Relaxed surfaces of Zr4AsTe5 (C2/m)

Miller indices refer to the conventional cell with roughly a = 17.6 Å, b = 3.9 Å, c = 8.2 Å, beta = 101.8°. A slab's termination, or an adsorbate's site, needn't be the most stable one. Unless it was free, the lattice is the bulk crystal's, which may come from another functional.

A (100) slab (2 As, 10 Te and 8 Zr atoms), relaxed in r2SCAN+rVV10:
20
Lattice="3.9287 0 0 0 8.0881 0 0 0 29.4302" pbc="T T F"
Te 0 0.192 7.435
Te 0 4.183 7.453
Zr 1.964 6.239 7.938
Te 1.964 2.193 10.324
Zr 0 4.393 10.368
Zr 0 8.067 10.38
As 1.964 6.23 10.521
Zr 1.964 6.275 13.141
Te 0 0.292 13.275
Te 0 4.098 13.316
Te 1.964 6.545 16.114
Te 1.964 2.264 16.155
Zr 0 4.368 16.289
As 0 4.414 18.909
Te 0 0.362 19.106
Zr 1.964 2.576 19.05
Zr 1.964 6.25 19.063
Zr 0 4.405 21.492
Te 1.964 2.364 21.995
Te 1.964 6.461 21.977

A (001) slab (4 As, 20 Te and 16 Zr atoms), relaxed in r2SCAN+rVV10:
40
Lattice="7.8574 0 0 1.9644 8.7661 0 0 0 30.8142" pbc="T T F"
Te 7.862 0.806 7.534
Te 1.95 3.986 8.699
Te 5.904 3.976 8.695
Zr 1.697 1.298 9.714
Zr 6.167 1.289 9.716
Te 7.856 7.152 9.94
Te 3.933 7.157 9.95
Zr 3.931 4.252 10.747
Zr 7.852 4.266 10.84
As 3.927 1.656 11.35
As 7.863 1.741 11.586
Zr 5.903 7.834 11.998
Zr 1.969 7.911 12.019
Te 1.997 5.001 12.844
Te 5.859 4.981 12.861
Zr 5.902 2.068 13.243
Zr 1.958 2.085 13.254
Te 3.95 8.113 14.113
Te 7.844 8.09 14.114
Te 3.934 2.542 15.416
Te 7.852 2.563 15.398
Te 1.943 5.758 16.701
Te 5.906 5.781 16.7
Zr 1.97 3.02 17.56
Zr 5.884 3.037 17.571
Te 1.932 0.104 17.971
Te 5.927 0.124 17.953
Zr 3.924 5.96 18.796
Zr 7.847 6.037 18.816
As 3.923 3.363 19.228
As 7.859 3.448 19.464
Zr 3.934 0.839 19.974
Zr 7.855 0.853 20.067
Te 1.96 6.714 20.864
Te 5.895 6.719 20.874
Zr 2.231 3.807 21.1
Zr 5.619 3.816 21.098
Te 1.979 1.118 22.116
Te 5.882 1.129 22.12
Te 3.924 4.298 23.28
